Relaxed point defects in SrPO4H (P-1)

Each is one defect in a periodic cell, named by the atoms that it adds and removes. Nearby atoms may have rearranged, and its site needn't be the most stable one. Unless it was free, the lattice is the bulk crystal's, which may come from another functional.

H in place of one P atom (H13O48P11Sr12, charge -4), loosely relaxed in r2SCAN:
84
Lattice="7.1322 -6.7618 0.0049 -2.0733 -7.3446 6.9312 -5.579 -6.2592 -6.945" pbc="T T T"
O -3.422 -7.566 -6.465
O -4.764 -5.602 -5.541
O 0.68 -9.846 -5.343
P -3.722 -6.648 -5.265
P -0.542 -9.036 -4.937
Sr 0.015 -12.207 -4.815
O -1.612 -9.935 -4.303
O -0.252 -7.835 -4.083
O -4.075 -7.609 -4.122
O -0.036 -14.533 -4.041
H -2.125 -5.673 -3.982
H -2.476 -12.489 -3.915
H -3.404 -7.412 -2.92
O 2.917 -9.931 -2.798
O -1.664 -12.374 -2.713
O 1.576 -12.068 -2.69
O -1.698 -5.348 -2.665
O -4.322 -10.299 -2.621
Sr 1.703 -7.639 -2.226
O -3.531 -13.922 -2.018
P -5.544 -11 -2.022
P 1.934 -10.784 -1.98
O 4.2 -7.303 -1.953
Sr -1.704 -2.803 -1.985
O -3.033 -7.39 -1.944
O 0.442 -16.823 -1.663
Sr 1.169 -14.267 -1.595
O 0.706 -9.961 -1.604
Sr -1.855 -9.744 -1.559
P -2.2 -13.214 -1.55
P -1.849 -6.383 -1.547
O 0.721 -3.276 -1.424
O -0.665 -7.272 -1.314
O -1.29 -14.337 -1.106
O -5.11 -11.667 -0.621
O 2.704 -11.043 -0.609
H -4.133 -11.88 -0.52
H 3.539 -11.664 -0.542
O -2.574 -12.253 -0.42
H 3.43 -5.085 -0.404
O 2.46 -4.695 -0.449
O -2.348 -5.628 -0.315
O 4.807 -5.523 -0.251
O -4.876 -8.75 0.047
O 0.521 -12.606 0.291
H -3.993 -8.521 0.37
O 2.079 -8.006 0.402
O -3.185 -15.891 0.573
H -4.107 -15.442 0.557
H 3.607 -8.553 0.616
O 4.523 -8.96 0.688
O -2.235 -8.804 0.745
H 1.272 -12.977 0.802
O 0.447 -6.219 1.268
Sr 1.184 -17.035 1.549
Sr 1.444 -10.604 1.63
P 1.561 -7.174 1.567
Sr -1.377 -13.087 1.742
Sr 1.405 -3.824 1.772
O -1.078 -3.741 1.851
O -4.434 -13.256 1.963
O 2.585 -12.761 2.009
O -1.036 -10.596 1.988
O 2.785 -6.25 2.046
P -2.196 -9.593 2.061
P 4.988 -9.465 2.149
Sr -2.068 -6.229 2.122
H 1.187 -14.32 2.195
O 0.368 -14.816 2.349
O -3.512 -10.327 2.389
O 1.248 -8.146 2.722
O 3.754 -10.049 2.829
H 2.526 -12.958 2.956
O -1.981 -8.576 3.205
H 1.817 -7.863 3.882
O -0.442 -12.566 4.146
O -0.42 -5.897 4.056
O 3.789 -12.788 4.462
O 0.988 -10.52 4.563
P -0.131 -11.429 5.089
Sr -0.49 -8.184 5.064
Sr 3.494 -10.496 5.323
P 3.266 -13.771 5.514
O 4.371 -14.698 6.021

H in place of one P atom (H13O48P11Sr12, charge -3, atomic moments summing to 0.9 μB), loosely relaxed in r2SCAN:
84
Lattice="7.1322 -6.7618 0.0049 -2.0733 -7.3446 6.9312 -5.579 -6.2592 -6.945" pbc="T T T"
O -3.389 -7.584 -6.487
O -4.788 -5.664 -5.568
O 0.756 -9.861 -5.368
P -3.721 -6.687 -5.281
P -0.444 -9.024 -4.942
Sr -0.016 -12.21 -4.824
O -1.507 -9.873 -4.238
O -0.061 -7.806 -4.143
O -4.066 -7.646 -4.137
O -0.071 -14.521 -3.997
H -2.49 -12.472 -3.914
H -2.155 -5.719 -3.948
H -3.446 -7.479 -2.882
O 2.889 -9.886 -2.773
O -1.677 -12.391 -2.708
O 1.588 -12.042 -2.695
O -4.289 -10.233 -2.577
O -1.789 -5.42 -2.628
Sr 1.686 -7.62 -2.158
O -3.528 -13.976 -2.021
P -5.512 -10.954 -2.003
P 1.936 -10.773 -1.952
O 4.191 -7.302 -1.978
O -3.148 -7.446 -1.886
Sr -1.754 -2.861 -1.871
O 0.459 -16.784 -1.687
Sr 1.128 -14.247 -1.654
P -2.218 -13.24 -1.554
O 0.736 -3.296 -1.552
O 0.722 -9.957 -1.533
Sr -1.807 -9.812 -1.539
P -1.928 -6.462 -1.515
O -0.745 -7.367 -1.326
O -1.287 -14.335 -1.088
O -5.07 -11.549 -0.571
O 2.744 -11.041 -0.606
H -4.111 -11.863 -0.508
H 3.541 -11.712 -0.522
H 3.419 -5.121 -0.469
O 2.447 -4.739 -0.542
O -2.608 -12.276 -0.43
O -2.386 -5.708 -0.267
O 4.807 -5.559 -0.259
O 0.531 -12.556 0.228
O 1.908 -15.354 0.373
O 2.091 -7.956 0.383
O -3.141 -15.899 0.587
H -4.064 -15.453 0.57
H -4.28 -8.472 0.643
H 3.599 -8.507 0.636
H 1.251 -12.973 0.737
O -2.6 -8.913 0.662
O 4.521 -8.906 0.706
O 0.427 -6.211 1.268
Sr 1.445 -10.597 1.631
P 1.559 -7.147 1.56
Sr 1.225 -17.291 1.679
Sr -1.359 -13.037 1.657
O -1.078 -10.535 1.801
Sr 1.462 -3.827 1.777
O -1.003 -3.662 1.792
O -4.469 -13.234 1.974
P -2.265 -9.575 2.008
O 2.766 -6.195 2.049
O 2.516 -12.795 2.084
P 5.019 -9.448 2.14
O 0.705 -14.803 2.203
H 1.448 -14.134 2.199
Sr -2.074 -6.093 2.179
O -3.492 -10.35 2.542
O 1.286 -8.146 2.7
O 3.828 -10.144 2.794
H 2.547 -12.867 3.046
O -1.908 -8.476 3.026
H 1.829 -7.882 3.873
O -0.418 -12.596 4.031
O -0.348 -5.877 4.095
O 3.807 -12.795 4.465
O 1.011 -10.554 4.479
P -0.115 -11.46 4.99
Sr -0.501 -8.213 4.99
Sr 3.505 -10.495 5.323
P 3.264 -13.793 5.495
O 4.366 -14.742 5.969

P in place of one O atom (H12O47P13Sr12, charge +1), loosely relaxed in r2SCAN:
84
Lattice="7.1322 -6.7618 0.0049 -2.0733 -7.3446 6.9312 -5.579 -6.2592 -6.945" pbc="T T T"
O 2.221 -12.413 -5.828
P -3.824 -6.611 -5.447
Sr -0.15 -12.034 -5.088
P -0.427 -8.882 -5.023
O -2.63 -5.701 -4.894
O -1.541 -9.797 -4.474
O -0.319 -14.434 -4.37
O -4.204 -7.584 -4.318
O -0.149 -7.737 -4.076
H -2.456 -12.418 -3.915
H -2.349 -5.68 -3.882
O 1.49 -11.778 -3.093
H -3.346 -7.417 -3.098
O -1.708 -12.245 -2.692
O -1.635 -5.424 -2.688
O -4.404 -10.123 -2.565
Sr 1.216 -14.101 -2.498
O 2.994 -9.933 -2.372
O -3.084 -7.402 -2.119
O -3.32 -14.096 -1.994
P 1.808 -10.803 -1.962
Sr 1.426 -7.591 -2.017
O 4.061 -7.326 -1.972
Sr -1.808 -9.767 -1.834
Sr -1.986 -16.677 -1.695
P -5.454 -10.801 -1.704
P -2.051 -13.239 -1.569
O 0.607 -9.976 -1.552
P -1.95 -6.418 -1.559
Sr -1.62 -3.018 -1.599
O -0.957 -14.239 -1.312
O -0.834 -7.326 -1.152
O 0.873 -16.425 -0.849
O 2.185 -11.634 -0.655
H 3.158 -11.965 -0.585
O -4.824 -11.676 -0.582
H -3.769 -11.989 -0.512
H 3.44 -4.981 -0.517
O 2.516 -4.579 -0.501
O -2.512 -12.413 -0.352
O -2.55 -5.619 -0.402
P 1.979 -15.266 -0.041
O -5.355 -14.8 0.339
H -3.931 -15.274 0.449
O 1.971 -7.861 0.386
O -2.988 -15.666 0.493
H -3.441 -9.102 0.468
O 4.173 -9.049 0.461
H 3.298 -8.498 0.465
O -2.434 -9.224 0.601
O 0.138 -13.05 1.24
O -1.027 -3.484 1.363
O -1.274 -17.051 1.538
O 0.451 -6.092 1.46
P 1.15 -14.109 1.558
P 1.562 -7.094 1.635
Sr 1.486 -3.729 1.648
O 2.524 -13.326 1.823
Sr 1.416 -10.649 1.77
P 4.896 -9.436 1.822
Sr 1.171 -17.483 1.976
O 2.823 -6.193 2.037
Sr -1.907 -5.866 2.038
O -0.926 -10.429 2.098
P -2.13 -9.515 2.146
Sr -2.064 -12.661 2.176
O 3.924 -10.328 2.619
O -3.36 -10.246 2.708
O 0.853 -14.994 2.773
H 2.845 -13.26 2.84
O -1.852 -8.2 2.836
O 1.31 -8.115 2.752
H 2.02 -7.95 3.936
H 1.704 -14.766 3.981
O 3.489 -12.891 4.004
O -0.475 -12.58 4.179
O 1.159 -10.64 4.388
O -0.928 -5.313 4.495
Sr -0.435 -8.045 4.917
P -0.041 -11.378 4.989
P 3.25 -13.744 5.256
O -1.187 -10.442 5.344
O 4.341 -14.694 5.655
O 2.87 -12.77 6.376

P in place of one O atom (H12O47P13Sr12, charge +3), loosely relaxed in r2SCAN:
84
Lattice="7.1322 -6.7618 0.0049 -2.0733 -7.3446 6.9312 -5.579 -6.2592 -6.945" pbc="T T T"
O 2.182 -12.406 -5.635
O 0.757 -9.817 -5.444
P -3.804 -6.585 -5.398
Sr -0.18 -12.18 -5.135
P -0.404 -8.934 -5.002
O -1.543 -9.804 -4.443
O -4.07 -7.6 -4.271
O -0.27 -14.409 -4.015
H -2.6 -12.314 -4.012
O -0.018 -7.823 -4.044
H -2.4 -5.598 -3.886
H -3.363 -7.341 -3.081
O 3.039 -10.67 -2.802
O -2.082 -12.086 -2.667
O -1.492 -5.516 -2.661
O -4.44 -10.123 -2.643
Sr 1.479 -14.689 -2.326
O -2.903 -14.43 -2.16
O 4.054 -7.44 -2.157
O -3.151 -7.317 -2.053
P -5.554 -10.943 -1.96
Sr -2.016 -9.681 -1.871
Sr 1.381 -7.377 -1.928
O 1.239 -12.221 -1.662
P 1.99 -10.586 -1.709
O 0.393 -16.799 -1.628
P -2.25 -13.158 -1.613
Sr -1.68 -3.127 -1.648
P -1.927 -6.438 -1.519
O -0.741 -13.594 -1.196
O -0.894 -7.465 -1.124
O 2.435 -4.861 -0.65
P -0.009 -12.208 -0.649
H 3.396 -5.206 -0.624
H -4.173 -11.923 -0.474
O -5.025 -11.377 -0.521
O 4.824 -5.636 -0.549
O -2.413 -5.576 -0.355
O -2.872 -12.664 -0.339
H 3.486 -11.532 -0.321
O 2.737 -10.803 -0.305
O 2.02 -14.703 0.173
O -5.376 -14.706 0.324
H -3.661 -8.657 0.427
O -2.964 -15.635 0.539
H -3.886 -15.213 0.497
O -2.818 -9.184 0.488
O 1.956 -8.045 0.459
O 4.484 -8.731 0.64
H 3.511 -8.482 0.579
O 0.45 -12.815 0.808
O 0.46 -6.138 1.272
P 1.54 -13.915 1.351
Sr 1.512 -3.728 1.538
P 1.556 -7.107 1.593
Sr 1.161 -17.34 1.676
O -1.093 -10.423 1.739
O -0.938 -3.42 1.681
O 2.589 -12.919 1.906
Sr 1.424 -10.386 1.93
O 2.832 -6.209 1.932
O -4.683 -12.989 2.041
P -2.301 -9.525 1.979
P 4.976 -9.341 2.042
Sr -2.134 -12.71 2.143
Sr -1.819 -5.842 2.085
O 0.937 -14.761 2.442
O 3.87 -10.217 2.643
O -3.442 -10.304 2.656
O -1.95 -8.244 2.695
O 1.292 -7.996 2.838
H 2.915 -12.982 2.955
H 1.731 -14.732 3.793
H 2.129 -8.074 3.813
O -0.39 -12.533 3.911
O 3.54 -12.897 4.081
O -0.363 -5.901 4.192
O 1.048 -10.542 4.473
Sr -0.468 -8.269 4.833
P -0.092 -11.457 4.938
P 3.227 -13.869 5.232
Sr 3.503 -10.58 5.313
O -1.292 -10.644 5.391
O -2.814 -8.06 5.59

P in place of one O atom (H12O47P13Sr12, charge -1), loosely relaxed in r2SCAN:
84
Lattice="7.1322 -6.7618 0.0049 -2.0733 -7.3446 6.9312 -5.579 -6.2592 -6.945" pbc="T T T"
O -3.428 -7.768 -6.574
O 1.783 -13.011 -5.979
P -4.074 -6.861 -5.467
P -0.407 -8.942 -5.043
Sr -0.135 -12.134 -4.881
O -1.481 -9.8 -4.356
O -4.311 -7.796 -4.243
O -0.29 -14.511 -4.115
O 0.097 -7.831 -4.15
H -2.478 -12.451 -3.901
H -3.281 -5.357 -3.595
H -3.231 -7.389 -3.141
O 1.421 -12.032 -2.813
O -1.766 -12.291 -2.714
O -4.36 -10.117 -2.626
O 2.814 -9.904 -2.65
O -1.038 -5.559 -2.43
Sr 1.364 -14.444 -2.167
O -2.946 -7.375 -2.161
O 4.026 -7.284 -2.076
O -3.329 -14.131 -1.978
P -5.484 -10.93 -1.982
P 1.814 -10.841 -1.961
Sr 1.44 -7.65 -2.029
Sr -2.032 -16.603 -1.678
Sr -1.86 -9.873 -1.685
Sr -1.67 -3.143 -1.719
O 0.49 -16.791 -1.546
P -2.071 -13.238 -1.538
P -1.736 -6.524 -1.505
O 0.612 -10.055 -1.445
O -0.984 -14.23 -1.232
O -0.825 -7.62 -0.999
H 3.391 -11.889 -0.598
O -4.945 -11.486 -0.59
O 2.497 -11.359 -0.61
O 2.613 -4.551 -0.564
H -4.008 -11.872 -0.521
H 3.498 -5.056 -0.536
O -2.522 -12.368 -0.369
O -2.424 -5.71 -0.392
O 4.903 -5.676 -0.392
O 1.968 -14.628 0.278
O 2.061 -7.975 0.406
O -3.095 -15.693 0.547
H -4.103 -15.385 0.529
O -2.925 -9.068 0.53
O 4.444 -8.901 0.516
H -3.76 -8.499 0.487
H 3.527 -8.472 0.496
O 0.376 -12.792 1.049
O 0.501 -6.131 1.216
O -1.336 -17.163 1.367
P 1.442 -13.775 1.437
Sr 1.121 -16.995 1.48
O -1.152 -10.356 1.632
Sr 1.359 -10.444 1.573
P 1.58 -7.113 1.575
O -0.951 -3.511 1.558
Sr 1.555 -3.801 1.678
P 4.974 -9.425 1.938
O 2.655 -12.881 1.952
P -2.306 -9.424 1.974
O 2.81 -6.202 2.028
Sr -1.839 -5.833 2.046
P -4.757 -12.787 2.068
Sr -1.852 -12.739 2.163
O 1.051 -14.743 2.555
O 3.868 -10.3 2.55
O -1.824 -8.165 2.652
O 1.259 -8.069 2.729
O -3.422 -10.111 2.751
H 2.88 -12.869 2.972
H 1.741 -14.656 3.86
H 1.991 -7.909 3.963
O -0.214 -12.645 4.078
O -0.357 -5.831 4.109
O 3.555 -12.756 4.207
O 1.1 -10.511 4.314
P 0.02 -11.417 4.922
Sr -0.446 -8.228 4.863
O -1.234 -10.616 5.221
P 3.245 -13.801 5.296
O -2.819 -8.078 5.437

P in place of one O atom (H12O47P13Sr12, charge -2, atomic moments summing to 0.7 μB), loosely relaxed in r2SCAN:
84
Lattice="7.1322 -6.7618 0.0049 -2.0733 -7.3446 6.9312 -5.579 -6.2592 -6.945" pbc="T T T"
O 2.173 -12.161 -5.907
P -3.893 -6.418 -5.601
P -0.466 -8.848 -5.114
Sr -0.073 -11.979 -4.791
O -4.374 -7.499 -4.622
O -1.496 -9.794 -4.481
O -0.411 -14.36 -4.256
O -0.088 -7.687 -4.223
H -2.539 -12.452 -3.916
H -2.396 -5.585 -3.885
H -3.326 -7.519 -3.456
O 1.521 -12.11 -2.798
O -4.416 -10.16 -2.818
O -1.711 -5.44 -2.788
O 2.869 -9.978 -2.674
O -2.775 -7.745 -2.661
O -1.784 -12.283 -2.649
Sr 1.346 -14.553 -2.459
O -3.22 -14.289 -2.088
Sr 1.354 -7.693 -2.089
P -5.45 -10.979 -2.027
O 4.207 -7.362 -2.023
P 1.824 -10.874 -1.943
O 0.535 -10.033 -1.779
Sr -1.913 -9.848 -1.761
Sr -1.68 -3.089 -1.754
O 0.491 -16.859 -1.67
P -2.141 -6.468 -1.663
Sr -1.996 -16.668 -1.603
P -2.037 -13.335 -1.556
O -0.893 -14.281 -1.314
O 0.878 -3.374 -1.176
O -0.965 -7.274 -1.132
O -4.785 -11.296 -0.599
H -3.97 -11.899 -0.548
O 2.344 -11.227 -0.544
H 3.896 -11.711 -0.39
H 3.55 -5.275 -0.407
O -2.251 -5.158 -0.38
O 2.611 -4.884 -0.4
O -2.585 -12.63 -0.327
O 4.983 -5.753 -0.291
O -5.352 -14.471 0.125
P 2.643 -14.427 0.227
O 2.02 -7.893 0.336
H -4.051 -15.109 0.392
H 3.492 -8.519 0.436
O -3.169 -15.654 0.457
O 4.369 -9.016 0.483
O -1.924 -9.726 0.628
H -4.173 -8.792 0.998
O 0.197 -12.849 1.174
O -1.327 -16.989 1.333
O 0.453 -6.095 1.281
P 1.557 -7.079 1.544
Sr 1.468 -3.708 1.541
Sr 1.247 -10.428 1.573
Sr 1.201 -17.242 1.688
P 1.348 -13.679 1.693
O -1.005 -3.467 1.752
O -4.788 -12.928 1.991
P 4.878 -9.391 1.957
O 2.797 -6.198 2.037
Sr -1.914 -5.872 2.033
P -2.115 -9.578 2.125
Sr -2.051 -12.618 2.152
O 2.178 -12.555 2.491
O -3.432 -10.283 2.583
O 3.78 -10.218 2.633
O 0.992 -14.793 2.698
O -2.068 -8.156 2.669
O 1.241 -8.092 2.651
O -0.954 -10.352 2.793
H 2.761 -12.733 3.309
H 1.83 -14.696 3.931
H 2.098 -7.996 3.878
O -0.259 -5.994 4.215
O 3.762 -12.823 4.344
O -0.507 -12.674 4.284
O 1.087 -10.693 4.636
Sr -0.398 -8.448 4.656
P -0.043 -11.559 5.192
P 3.401 -13.86 5.415
O -2.668 -8.125 5.672

P in place of one Sr atom (H12O48P13Sr11, charge +3), loosely relaxed in r2SCAN:
84
Lattice="7.1322 -6.7618 0.0049 -2.0733 -7.3446 6.9312 -5.579 -6.2592 -6.945" pbc="T T T"
O -3.319 -7.515 -6.336
O 2.215 -12.331 -5.749
P -3.848 -6.515 -5.292
Sr -4.149 -9.837 -5.208
Sr -0.059 -12.049 -4.878
O 0.837 -9.609 -4.896
P -0.288 -8.757 -4.392
O -0.171 -14.477 -4.231
H -2.412 -12.726 -4.135
O -4.228 -7.318 -4.034
O -1.476 -9.545 -3.884
H -2.36 -5.522 -3.945
O 0.21 -7.635 -3.36
O -2.082 -12.478 -3.02
H -3.356 -7.444 -2.971
O 3.117 -10.269 -2.815
O -4.501 -10.043 -2.702
O -1.507 -5.51 -2.697
O 0.899 -11.552 -2.483
O 1.437 -6.136 -2.141
Sr 1.14 -14.397 -2.035
P -5.548 -10.905 -1.97
P 1.88 -10.52 -2.02
O -2.885 -7.55 -2.024
O 4.126 -7.393 -1.963
P -2.391 -13.517 -1.894
O 1.023 -9.159 -1.802
P 0.801 -7.538 -1.712
Sr -1.691 -3.047 -1.737
O 0.39 -16.811 -1.572
P -1.921 -6.413 -1.567
O 0.754 -3.719 -1.572
O -1.258 -14.43 -1.524
Sr -2.194 -10.162 -1.547
O -0.64 -7.304 -1.074
O -2.832 -12.68 -0.685
H -4.117 -11.978 -0.62
O -4.87 -11.285 -0.565
H 3.144 -11.475 -0.492
O 2.337 -10.89 -0.535
O -2.45 -5.652 -0.39
O 4.97 -5.554 -0.429
H 3.667 -5.162 -0.404
O 2.683 -4.7 -0.383
O 1.624 -7.606 -0.242
O 1.888 -14.791 0.347
O 4.342 -8.972 0.542
H -3.783 -8.42 0.538
O -2.818 -8.756 0.565
H 3.836 -8.142 0.6
H -3.806 -15.12 1.092
O 0.287 -13 1.166
O -1.176 -10.42 1.211
P 1.561 -7.023 1.238
O -2.827 -15.176 1.33
O 0.555 -5.924 1.313
P 1.408 -13.948 1.536
O -1.015 -3.585 1.524
Sr 1.245 -17.2 1.603
O 2.995 -6.557 1.599
Sr -2.047 -12.736 1.835
Sr 1.299 -10.7 1.774
O 2.629 -12.991 1.945
P -2.238 -9.51 1.857
O -4.678 -12.918 2.006
P 4.967 -9.45 1.955
Sr -1.805 -5.979 2.103
O 1.284 -8.214 2.181
O -3.342 -10.36 2.495
O 1.115 -14.882 2.695
O 3.883 -10.283 2.662
O -1.673 -8.475 2.805
H 2.9 -13.033 2.941
H 1.74 -8.123 3.365
H 1.652 -14.711 4.002
O 0.83 -11.545 4.098
O 3.697 -12.966 4.17
O -0.325 -5.92 4.243
O 2.022 -8.177 4.499
Sr -0.505 -8.273 5.038
Sr 3.536 -10.573 5.127
P -0.128 -11.956 5.181
P 3.302 -13.86 5.35
O -2.776 -8.089 5.774
